Relaxed structures from a DFT study of an O vacancy near the interface of amorphous Al2O3 on β-Ga2O3(-201)

They can include metastable forms and reference structures, such as a clean host or a free molecule. Learned potentials proposed many of the starting structures, and made any amorphous part.

A periodic cell (Al48Ga60O161, charge +2), relaxed in r2SCAN:
269
Lattice="10.5862 0 0 0.3246 10.5813 0 0 0 25.3893" pbc="T T T"
Ga 5.962 8.684 0.07
Ga 3.642 6.661 0.185
Ga 9.863 2.215 0.276
Ga 7.819 0.091 0.393
Ga 1.638 4.219 0.412
O 5.404 6.96 0.793
O 3.299 4.886 0.907
O 8.423 3.295 1.047
O 7.598 9.04 1.047
O 0.9 2.682 1.118
O 0.35 5.503 1.095
O 8.394 6.054 1.126
O 4.788 9.953 1.087
O 9.582 0.454 1.16
O 3.826 1.874 1.191
O 2.58 7.713 1.249
O 6.608 1.395 1.276
O 1.827 10.412 1.336
O 10.482 8.506 1.35
O 5.954 4.226 1.506
Ga 6.599 5.969 1.799
Ga 4.228 3.586 1.913
Ga 1.003 7.15 2.148
Ga 3.253 9.297 2.065
Ga 2.027 1.586 2.237
Ga 8.687 8.107 2.259
Ga 5.084 0.733 2.444
Ga 7.187 2.899 2.504
Ga 9.379 5.044 2.562
Ga 10.848 10.105 2.606
O 2.756 3.219 3.136
O 7.084 7.301 3.121
O 3.303 0.382 3.279
O 9.847 6.769 3.276
O 4.275 8.168 3.345
O 5.45 2.484 3.358
O 7.725 4.585 3.378
O 2.033 6.049 3.384
O 0.614 1.049 3.509
O 8.329 1.764 3.543
O 10.525 3.905 3.485
O 1.555 8.735 3.502
O 9.283 9.475 3.497
O 6.466 10.177 3.515
Ga 5.953 8.46 4.05
Ga 1.672 4.375 4.072
Ga 7.774 0.123 4.18
Ga 9.993 2.264 4.165
Ga 2.998 7.301 4.3
Ga 3.144 0.515 5.149
Ga 5.331 2.639 5.227
Ga 7.552 4.77 5.24
Ga 9.734 6.928 5.177
Ga 1.217 9.104 5.337
O 4.845 0.942 5.703
O 7.042 3.079 5.729
O 9.265 5.232 5.695
O 0.874 7.325 5.707
O 3.011 9.375 5.686
O 2.02 1.726 5.95
O 4.185 3.886 5.903
O 1.464 4.518 5.919
O 6.355 5.975 5.9
O 8.562 8.097 5.941
O 5.802 8.699 5.906
O 7.626 0.294 6.005
O 9.835 2.44 5.994
O 3.542 6.709 5.952
O 10.658 10.289 5.991
Ga 0.448 1.213 7.036
Ga 8.052 2.062 7.043
Ga 2.646 3.281 6.968
Ga 10.254 4.175 6.995
Ga 4.822 5.396 6.951
Ga 7.001 7.504 6.968
Ga 9.139 9.642 7.047
Ga 6.203 10.509 6.99
Ga 1.857 6.276 7.059
Ga 4.039 8.382 7.051
O 9.263 0.826 8.028
O 6.486 1.475 7.996
O 0.886 2.941 7.996
O 8.685 3.619 7.989
O 3.079 5.045 7.992
O 0.291 5.705 7.99
O 5.241 7.128 7.987
O 2.463 7.831 8.025
O 7.403 9.254 7.999
O 4.654 9.932 7.973
O 1.509 0.08 8.173
O 3.694 2.215 8.177
O 5.869 4.331 8.187
O 8.052 6.437 8.183
O 10.238 8.544 8.179
Ga 3.187 0.551 8.781
Ga 5.361 2.673 8.814
Ga 7.537 4.788 8.827
Ga 9.723 6.887 8.814
Ga 1.315 9.015 8.823
Ga 9.168 0.937 9.902
Ga 0.768 3.064 9.882
Ga 2.968 5.161 9.888
Ga 5.158 7.259 9.88
Ga 7.322 9.383 9.886
O 0.301 1.36 10.386
O 2.482 3.469 10.39
O 4.668 5.583 10.426
O 6.86 7.688 10.408
O 9.031 9.812 10.396
O 5.832 0.018 10.6
O 3.094 0.656 10.625
O 8.004 2.147 10.624
O 10.188 4.267 10.613
O 1.805 6.36 10.648
O 3.984 8.459 10.606
O 5.268 2.791 10.661
O 7.45 4.915 10.677
O 9.646 7.013 10.662
O 1.226 9.117 10.656
Ga 4.62 10 11.631
Ga 1.332 0.301 11.655
Ga 6.458 1.549 11.658
Ga 3.513 2.428 11.682
Ga 8.647 3.682 11.669
Ga 5.681 4.545 11.735
Ga 0.242 5.785 11.69
Ga 7.871 6.648 11.732
Ga 2.439 7.886 11.669
Ga 10.063 8.756 11.693
O 1.965 1.83 12.638
O 10.681 10.311 12.632
O 4.717 1.184 12.713
O 6.914 3.313 12.74
O 4.106 3.974 12.668
O 6.303 6.088 12.705
O 8.505 8.195 12.664
O 2.865 9.626 12.666
O 7.508 0.459 12.82
O 9.705 2.594 12.816
O 1.289 4.69 12.836
O 9.105 5.428 12.771
O 0.673 7.547 12.782
O 5.67 8.919 12.817
O 3.451 6.854 12.936
Ga 9.196 0.925 13.362
Ga 0.805 3.022 13.403
Ga 7.345 9.372 13.422
Ga 2.948 5.167 13.468
Ga 5.141 7.289 13.48
Al 2.797 9.739 14.443
Al 4.67 1.216 14.525
Al 6.883 3.389 14.546
Al 9.139 5.496 14.605
Al 0.57 7.641 14.606
O 4.458 10.155 14.941
O 6.301 1.762 14.998
O 1.3 0.252 15.145
O 8.547 3.871 15.075
O 0.194 5.971 15.11
O 9.086 0.99 15.192
O 0.738 2.921 15.224
O 5.663 4.542 15.209
O 2.178 8.235 15.153
O 2.877 5.05 15.271
O 8.013 6.683 15.311
O 5.328 7.382 15.318
O 7.263 9.5 15.256
O 3.527 2.315 15.352
O 9.993 8.757 15.39
Al 6.435 6.082 15.93
Al 1.863 1.721 16.012
Al 7.31 0.674 16.118
Al 4.071 3.899 16.097
Al 9.645 2.728 16.216
Al 5.566 9.06 16.172
Al 10.506 10.353 16.172
Al 1.366 5.152 16.447
Al 8.47 8.291 16.418
Al 2.362 8.308 16.959
O 5.66 0.132 17.072
O 0.119 1.372 17.127
O 7.981 2.243 17.079
O 10.484 4.172 17.184
O 8.734 10.192 17.23
O 1.523 6.78 17.336
O 6.757 8.064 17.327
O 3.965 9.056 17.271
O 2.662 4.169 17.438
O 6.947 5.229 17.386
O 1.053 9.447 17.449
O 2.622 1.041 17.552
O 5.111 3.496 17.662
O 9.326 7.179 17.692
Al 4.112 0.153 17.93
Al 6.985 3.392 18.093
Al 1.097 0.416 18.275
Al 8.232 5.921 18.344
Al 3.833 4.094 18.721
Al 0.342 7.402 18.663
Al 7.808 0.53 18.809
Al 10.236 4.082 18.914
O 8.483 4.241 18.995
Al 6.648 8.248 19.098
O 6.645 1.907 19.194
O 10.742 5.723 19.542
O 2.138 7.883 19.629
O 4.397 0.434 19.691
O 4.21 5.53 19.676
O 7.5 6.78 19.706
O 4.952 8.312 19.723
O 7.563 9.61 19.696
O 1.198 0.152 19.947
O 9.167 0.653 19.883
O 0.489 2.852 19.862
O 10.33 8.552 19.912
O 3.533 2.929 20.021
Al 3.638 7.146 20.11
Al 5.248 2.055 20.315
Al 1.972 3.039 20.81
Al 1.263 9.079 20.826
Al 9.081 9.562 20.828
Al 4.43 9.685 20.787
Al 10.559 1.241 20.876
O 5.863 3.702 21.019
Al 5.06 5.272 21.346
Al 0.381 5.803 21.279
Al 8.018 6.448 21.363
O 1.704 4.628 21.681
O 9.3 5.21 21.828
O 4.11 6.833 21.813
O 2.935 9.409 21.768
O 8.678 7.978 21.907
O 10.639 10.2 21.91
O 5.442 1.48 22.04
O 1.619 1.8 21.956
O 0.943 7.298 21.999
O 6.445 6.212 22.076
O 5.55 9.299 22.101
O 9.544 2.158 22.222
O 8.175 10.471 22.299
Al 6.2 0.038 22.724
Al 5.692 3.149 22.806
Al 8.992 3.706 22.84
O 4.35 4.404 22.826
Al 5.51 7.61 22.802
Al 9.294 0.574 23.168
Al 2.69 4.726 23.17
O 7.322 3.691 23.503
Al 3.137 9.402 23.541
Al 8.649 8.245 23.642
Al 1.787 1.687 23.667
Al 0.998 7.353 23.719
O 6.939 7.922 24.001
O 3.122 0.52 24.105
O 2.123 3.369 24.182
O 2.197 6.092 24.238
O 9.889 6.992 24.244
O 4.291 8.142 24.198
O 1.563 8.927 24.271
O 0.285 0.992 24.361
O 9.867 4.07 24.394
O 9.455 9.654 24.395
O 5.425 2.472 24.506
O 6.253 10.48 24.499
O 8.295 1.508 24.57
Al 4.574 0.996 25.125
Al 7.091 2.79 25.106
Al 9.589 5.588 25.253
Al 0.468 9.927 25.375

A periodic cell (Al48Ga60O161, charge +2), relaxed in HSE06:
269
Lattice="10.5862 0 0 0.3246 10.5813 0 0 0 25.3893" pbc="T T T"
Ga 6.005 8.674 0.077
Ga 3.678 6.657 0.176
Ga 9.893 2.243 0.321
Ga 7.865 0.12 0.405
Ga 1.711 4.207 0.429
O 5.449 6.916 0.778
O 3.391 4.857 0.894
O 7.63 9.063 1.038
O 0.985 2.656 1.096
O 0.417 5.492 1.053
O 8.437 6.081 1.082
O 4.81 9.932 1.078
O 9.622 0.449 1.173
O 3.877 1.827 1.187
O 6.119 4.087 1.235
O 6.667 1.447 1.273
O 2.606 7.685 1.251
O 10.509 8.49 1.347
O 1.854 10.393 1.339
O 8.743 3.374 1.359
Ga 6.677 5.908 1.74
Ga 4.317 3.532 1.858
Ga 1.012 7.111 2.137
Ga 3.269 9.277 2.054
Ga 8.709 8.063 2.229
Ga 2.05 1.575 2.256
Ga 5.097 0.731 2.427
Ga 7.272 2.871 2.528
Ga 9.387 4.901 2.488
Ga 10.872 10.071 2.605
O 2.798 3.217 3.104
O 7.089 7.304 3.072
O 9.853 6.692 3.231
O 3.328 0.384 3.276
O 5.471 2.558 3.309
O 7.631 4.636 3.339
O 4.283 8.174 3.341
O 2.058 6.032 3.376
O 0.635 1.02 3.507
O 10.562 3.884 3.532
O 1.569 8.713 3.508
O 9.3 9.438 3.484
O 6.484 10.187 3.495
O 8.35 1.734 3.597
Ga 5.971 8.454 4.017
Ga 1.712 4.358 4.067
Ga 7.8 0.079 4.185
Ga 10.03 2.239 4.178
Ga 3.006 7.298 4.285
Ga 3.156 0.51 5.148
Ga 9.74 6.897 5.126
Ga 5.337 2.655 5.202
Ga 7.538 4.781 5.216
Ga 1.224 9.084 5.342
O 4.864 0.954 5.665
O 7.049 3.083 5.702
O 9.253 5.215 5.675
O 0.869 7.309 5.69
O 3.015 9.375 5.679
O 4.193 3.883 5.906
O 1.485 4.508 5.916
O 6.353 5.973 5.908
O 3.543 6.714 5.941
O 8.586 8.071 5.935
O 5.824 8.695 5.878
O 7.637 0.272 6.003
O 2.032 1.713 5.956
O 9.847 2.423 6.002
O 10.672 10.273 6.001
Ga 0.454 1.204 7.044
Ga 8.059 2.059 7.031
Ga 2.65 3.276 6.968
Ga 10.253 4.168 6.982
Ga 4.823 5.396 6.954
Ga 1.856 6.268 7.045
Ga 7.012 7.502 6.952
Ga 4.041 8.377 7.038
Ga 9.148 9.625 7.044
Ga 6.213 10.506 6.968
O 4.654 9.94 7.938
O 9.263 0.82 8.026
O 6.485 1.478 7.969
O 0.889 2.937 7.995
O 8.681 3.617 7.974
O 3.083 5.049 7.991
O 0.287 5.701 7.97
O 5.24 7.135 7.981
O 2.457 7.833 8.004
O 7.406 9.247 7.991
O 1.514 0.074 8.182
O 3.699 2.21 8.177
O 5.871 4.327 8.187
O 8.052 6.434 8.183
O 10.242 8.538 8.187
Ga 3.194 0.546 8.776
Ga 5.366 2.669 8.807
Ga 7.54 4.785 8.819
Ga 9.725 6.879 8.806
Ga 1.319 9.009 8.823
Ga 9.174 0.927 9.899
Ga 0.775 3.055 9.88
Ga 2.976 5.154 9.888
Ga 5.164 7.252 9.875
Ga 7.33 9.373 9.879
O 0.304 1.354 10.383
O 2.488 3.464 10.385
O 4.675 5.577 10.42
O 6.862 7.682 10.403
O 9.034 9.805 10.392
O 5.843 0.003 10.606
O 3.104 0.643 10.621
O 8.014 2.132 10.633
O 10.199 4.253 10.624
O 3.994 8.446 10.615
O 5.277 2.778 10.655
O 7.46 4.904 10.672
O 1.817 6.348 10.662
O 9.656 7.002 10.657
O 1.234 9.106 10.656
Ga 4.627 9.991 11.632
Ga 1.336 0.294 11.653
Ga 6.463 1.539 11.657
Ga 3.519 2.421 11.679
Ga 8.652 3.672 11.668
Ga 5.687 4.538 11.732
Ga 0.246 5.776 11.691
Ga 7.877 6.641 11.728
Ga 2.445 7.879 11.674
Ga 10.067 8.748 11.69
O 1.964 1.828 12.625
O 10.68 10.31 12.62
O 4.719 1.181 12.714
O 6.916 3.31 12.74
O 4.106 3.974 12.654
O 6.304 6.086 12.694
O 8.504 8.193 12.653
O 2.867 9.621 12.668
O 7.51 0.453 12.826
O 9.705 2.587 12.82
O 1.29 4.684 12.843
O 9.109 5.426 12.77
O 0.673 7.546 12.786
O 5.673 8.916 12.824
O 3.456 6.849 12.946
Ga 9.198 0.919 13.361
Ga 0.806 3.014 13.399
Ga 7.349 9.367 13.422
Ga 2.95 5.16 13.467
Ga 5.148 7.284 13.478
Al 2.799 9.732 14.443
Al 4.672 1.21 14.527
Al 6.888 3.382 14.546
Al 9.145 5.493 14.603
Al 0.567 7.641 14.61
O 4.457 10.151 14.94
O 6.302 1.757 14.997
O 1.301 0.242 15.145
O 8.551 3.871 15.07
O 0.196 5.972 15.113
O 9.088 0.981 15.191
O 0.737 2.903 15.218
O 5.668 4.533 15.213
O 2.173 8.235 15.158
O 2.877 5.036 15.268
O 8.022 6.676 15.315
O 5.346 7.377 15.315
O 7.269 9.494 15.257
O 3.53 2.308 15.359
O 9.992 8.755 15.4
Al 6.443 6.072 15.923
Al 1.862 1.709 16.006
Al 7.313 0.673 16.118
Al 4.069 3.894 16.105
Al 9.65 2.725 16.211
Al 5.574 9.054 16.17
Al 10.507 10.352 16.172
Al 8.469 8.29 16.422
Al 1.375 5.155 16.451
Al 2.355 8.311 16.963
O 5.656 0.125 17.064
O 0.119 1.367 17.123
O 7.983 2.252 17.064
O 10.499 4.166 17.182
O 8.728 10.201 17.238
O 1.516 6.784 17.342
O 6.765 8.07 17.333
O 3.963 9.048 17.264
O 2.676 4.187 17.442
O 6.942 5.237 17.387
O 2.618 1.033 17.545
O 1.05 9.45 17.45
O 5.112 3.505 17.669
O 9.322 7.184 17.702
Al 4.107 0.141 17.914
Al 6.988 3.396 18.08
Al 1.095 0.417 18.27
Al 8.223 5.93 18.345
Al 3.838 4.106 18.728
Al 0.337 7.401 18.671
Al 7.803 0.525 18.814
Al 10.229 4.09 18.908
O 8.479 4.248 18.978
Al 6.653 8.253 19.101
O 6.646 1.908 19.177
O 10.722 5.728 19.552
O 2.142 7.895 19.624
O 4.391 0.434 19.673
O 4.204 5.54 19.686
O 7.499 6.784 19.712
O 4.957 8.317 19.722
O 7.564 9.613 19.71
O 1.182 0.169 19.944
O 9.149 0.658 19.9
O 0.47 2.86 19.865
O 10.336 8.563 19.915
O 3.52 2.932 20.015
Al 3.638 7.157 20.118
Al 5.242 2.053 20.289
Al 1.958 3.042 20.803
Al 1.267 9.095 20.81
Al 9.088 9.573 20.835
Al 4.438 9.691 20.779
Al 10.543 1.254 20.881
O 5.847 3.7 21.007
Al 5.058 5.278 21.345
Al 0.356 5.791 21.291
Al 8.016 6.457 21.371
O 1.69 4.626 21.676
O 9.272 5.205 21.848
O 4.118 6.843 21.814
O 2.938 9.408 21.752
O 8.683 7.988 21.903
O 10.635 10.213 21.914
O 5.447 1.466 22.003
O 1.594 1.811 21.953
O 0.948 7.278 21.998
O 6.443 6.216 22.077
O 5.545 9.306 22.102
O 9.512 2.17 22.242
O 8.181 10.475 22.339
Al 6.197 0.041 22.727
Al 5.653 3.131 22.777
O 4.335 4.403 22.803
Al 5.516 7.617 22.8
Al 8.93 3.703 22.881
Al 9.306 0.599 23.184
Al 2.682 4.731 23.154
O 7.247 3.686 23.534
Al 3.141 9.385 23.523
Al 8.662 8.282 23.631
Al 1.772 1.695 23.661
Al 1.02 7.351 23.712
O 6.955 7.938 23.988
O 3.091 0.503 24.088
O 2.116 3.38 24.169
O 2.229 6.096 24.234
O 9.912 7.024 24.234
O 4.304 8.137 24.199
O 1.57 8.927 24.263
O 0.277 1.004 24.363
O 5.323 2.421 24.45
O 9.813 4.08 24.409
O 9.455 9.695 24.409
O 6.253 10.482 24.497
O 8.291 1.626 24.679
Al 4.537 0.939 25.096
Al 6.906 2.826 25.149
Al 9.639 5.615 25.237
Al 0.488 9.935 25.379

A periodic cell (Al48Ga60O161, charge +2), relaxed in HSE06:
269
Lattice="10.5862 0 0 0.3246 10.5813 0 0 0 25.3893" pbc="T T T"
Ga 5.956 8.698 0.051
Ga 3.631 6.671 0.177
Ga 9.854 2.217 0.268
Ga 7.823 0.092 0.401
Ga 1.625 4.226 0.404
O 5.397 6.976 0.769
O 3.282 4.895 0.893
O 8.375 3.273 1.007
O 7.598 9.039 1.032
O 0.889 2.69 1.109
O 0.346 5.515 1.092
O 8.392 6.038 1.135
O 4.783 9.963 1.084
O 9.58 0.459 1.151
O 3.821 1.885 1.189
O 6.592 1.385 1.263
O 2.581 7.721 1.254
O 1.822 10.418 1.341
O 10.478 8.514 1.36
O 5.921 4.267 1.581
Ga 6.587 5.997 1.785
Ga 4.207 3.6 1.908
Ga 1.003 7.165 2.147
Ga 3.252 9.309 2.062
Ga 2.018 1.596 2.234
Ga 8.681 8.13 2.267
Ga 5.08 0.74 2.441
Ga 7.172 2.914 2.489
Ga 9.376 5.08 2.588
Ga 10.847 10.115 2.605
O 2.748 3.235 3.127
O 7.074 7.313 3.108
O 3.296 0.393 3.277
O 9.839 6.792 3.288
O 4.267 8.18 3.349
O 5.455 2.466 3.362
O 7.748 4.572 3.391
O 2.023 6.065 3.389
O 0.6 1.067 3.497
O 8.32 1.778 3.535
O 10.525 3.919 3.48
O 1.546 8.747 3.509
O 9.272 9.501 3.488
O 6.462 10.18 3.514
Ga 5.946 8.469 4.047
Ga 1.668 4.388 4.069
Ga 7.763 0.143 4.178
Ga 9.98 2.281 4.158
Ga 2.995 7.312 4.303
Ga 3.148 0.512 5.149
Ga 5.337 2.632 5.225
Ga 7.558 4.762 5.245
Ga 9.739 6.929 5.192
Ga 1.218 9.105 5.344
O 4.845 0.94 5.705
O 7.042 3.078 5.735
O 9.27 5.233 5.697
O 0.878 7.328 5.71
O 3.013 9.372 5.681
O 4.195 3.877 5.915
O 1.473 4.513 5.916
O 6.366 5.965 5.915
O 5.807 8.691 5.904
O 7.627 0.294 6.006
O 2.028 1.716 5.96
O 9.839 2.441 5.99
O 3.543 6.711 5.951
O 8.569 8.095 5.956
O 10.663 10.285 6.005
Ga 0.45 1.214 7.036
Ga 8.052 2.063 7.048
Ga 2.65 3.278 6.966
Ga 10.257 4.174 6.997
Ga 4.827 5.391 6.956
Ga 7.002 7.503 6.97
Ga 6.204 10.51 6.994
Ga 1.862 6.276 7.062
Ga 4.041 8.379 7.052
Ga 9.138 9.644 7.051
O 9.26 0.83 8.03
O 6.482 1.479 7.993
O 0.885 2.942 7.997
O 8.682 3.624 7.982
O 3.079 5.048 7.995
O 0.289 5.711 7.981
O 5.24 7.129 7.99
O 2.46 7.837 8.019
O 7.401 9.258 8.002
O 4.649 9.935 7.964
O 1.507 0.082 8.181
O 3.693 2.215 8.185
O 5.87 4.33 8.197
O 8.053 6.438 8.191
O 10.237 8.546 8.188
Ga 3.185 0.551 8.782
Ga 5.36 2.673 8.818
Ga 7.539 4.789 8.829
Ga 9.725 6.889 8.816
Ga 1.314 9.017 8.825
Ga 9.172 0.931 9.906
Ga 0.774 3.057 9.884
Ga 2.974 5.154 9.893
Ga 5.163 7.252 9.884
Ga 7.327 9.377 9.891
O 0.304 1.356 10.386
O 2.486 3.464 10.39
O 4.673 5.577 10.427
O 6.862 7.683 10.408
O 9.034 9.808 10.396
O 5.841 0.006 10.616
O 3.1 0.646 10.627
O 8.012 2.135 10.639
O 10.198 4.255 10.627
O 3.993 8.446 10.623
O 5.274 2.781 10.665
O 7.459 4.907 10.68
O 1.816 6.348 10.665
O 9.655 7.006 10.664
O 1.233 9.109 10.659
Ga 4.624 9.993 11.637
Ga 1.335 0.295 11.657
Ga 6.461 1.542 11.665
Ga 3.518 2.422 11.686
Ga 8.651 3.675 11.674
Ga 5.685 4.54 11.74
Ga 0.246 5.778 11.695
Ga 7.875 6.643 11.735
Ga 2.443 7.88 11.677
Ga 10.067 8.751 11.696
O 1.963 1.829 12.63
O 10.679 10.313 12.623
O 4.717 1.182 12.721
O 6.915 3.312 12.746
O 4.104 3.975 12.66
O 6.302 6.088 12.699
O 8.502 8.196 12.656
O 2.866 9.622 12.671
O 7.51 0.455 12.83
O 9.706 2.588 12.823
O 1.289 4.685 12.846
O 9.108 5.427 12.775
O 0.673 7.546 12.789
O 5.672 8.917 12.828
O 3.455 6.85 12.949
Ga 9.198 0.921 13.365
Ga 0.805 3.015 13.403
Ga 7.347 9.368 13.425
Ga 2.949 5.162 13.471
Ga 5.146 7.285 13.482
Al 2.8 9.733 14.446
Al 4.673 1.21 14.532
Al 6.887 3.384 14.552
Al 9.145 5.492 14.608
Al 0.569 7.64 14.613
O 4.458 10.151 14.943
O 6.303 1.758 15.002
O 1.302 0.241 15.147
O 8.551 3.869 15.076
O 0.197 5.97 15.115
O 9.089 0.982 15.194
O 0.738 2.901 15.221
O 5.668 4.535 15.216
O 2.175 8.234 15.157
O 2.877 5.035 15.271
O 8.021 6.676 15.316
O 5.343 7.377 15.318
O 7.268 9.494 15.259
O 3.531 2.307 15.363
O 9.993 8.754 15.399
Al 6.443 6.075 15.929
Al 1.863 1.707 16.011
Al 7.314 0.67 16.12
Al 4.071 3.894 16.107
Al 9.652 2.722 16.214
Al 5.574 9.054 16.173
Al 10.507 10.35 16.175
Al 8.47 8.289 16.422
Al 1.377 5.152 16.452
Al 2.359 8.31 16.961
O 5.659 0.123 17.069
O 0.121 1.364 17.125
O 7.985 2.244 17.072
O 10.502 4.164 17.182
O 8.732 10.195 17.234
O 1.522 6.783 17.339
O 6.763 8.062 17.33
O 3.965 9.049 17.268
O 2.68 4.184 17.444
O 6.948 5.23 17.386
O 2.621 1.03 17.549
O 1.052 9.445 17.45
O 5.116 3.501 17.67
O 9.324 7.179 17.697
Al 4.111 0.143 17.922
Al 6.99 3.391 18.086
Al 1.097 0.411 18.272
Al 8.228 5.924 18.342
Al 3.843 4.1 18.729
Al 0.342 7.398 18.663
Al 7.807 0.524 18.813
Al 10.238 4.085 18.909
O 8.487 4.245 18.981
Al 6.652 8.246 19.099
O 6.65 1.907 19.188
O 10.739 5.724 19.542
O 2.144 7.886 19.629
O 4.396 0.434 19.683
O 4.209 5.535 19.685
O 7.498 6.777 19.707
O 4.955 8.314 19.72
O 7.568 9.605 19.696
O 1.192 0.157 19.943
O 9.161 0.647 19.89
O 0.483 2.856 19.863
O 10.338 8.552 19.909
O 3.528 2.931 20.019
Al 3.642 7.151 20.114
Al 5.248 2.055 20.306
Al 1.966 3.041 20.806
Al 1.266 9.082 20.817
Al 9.087 9.557 20.824
Al 4.431 9.687 20.78
Al 10.556 1.24 20.875
O 5.851 3.702 21.013
Al 5.056 5.274 21.348
Al 0.376 5.803 21.277
Al 8.016 6.443 21.362
O 1.701 4.63 21.676
O 9.297 5.203 21.824
O 4.116 6.837 21.812
O 2.937 9.412 21.76
O 8.686 7.967 21.898
O 10.64 10.197 21.905
O 5.455 1.478 22.028
O 1.613 1.804 21.952
O 0.941 7.292 21.998
O 6.443 6.212 22.075
O 5.547 9.304 22.091
O 9.544 2.149 22.224
O 8.178 10.445 22.308
Al 6.201 0.035 22.72
Al 5.687 3.147 22.793
Al 8.994 3.7 22.835
O 4.344 4.402 22.82
Al 5.51 7.618 22.793
Al 9.298 0.562 23.164
Al 2.685 4.731 23.163
O 7.323 3.668 23.479
Al 3.137 9.41 23.532
Al 8.649 8.257 23.626
Al 1.781 1.694 23.661
Al 0.991 7.358 23.715
O 6.939 7.937 23.984
O 3.117 0.529 24.1
O 2.107 3.379 24.173
O 2.198 6.101 24.228
O 9.883 6.992 24.241
O 4.289 8.152 24.187
O 1.566 8.928 24.27
O 0.285 0.995 24.359
O 9.852 4.073 24.397
O 9.469 9.647 24.392
O 5.425 2.476 24.5
O 6.236 10.482 24.488
O 8.295 1.481 24.554
Al 4.573 1.002 25.126
Al 7.102 2.756 25.069
Al 9.583 5.592 25.256
Al 0.469 9.932 25.371
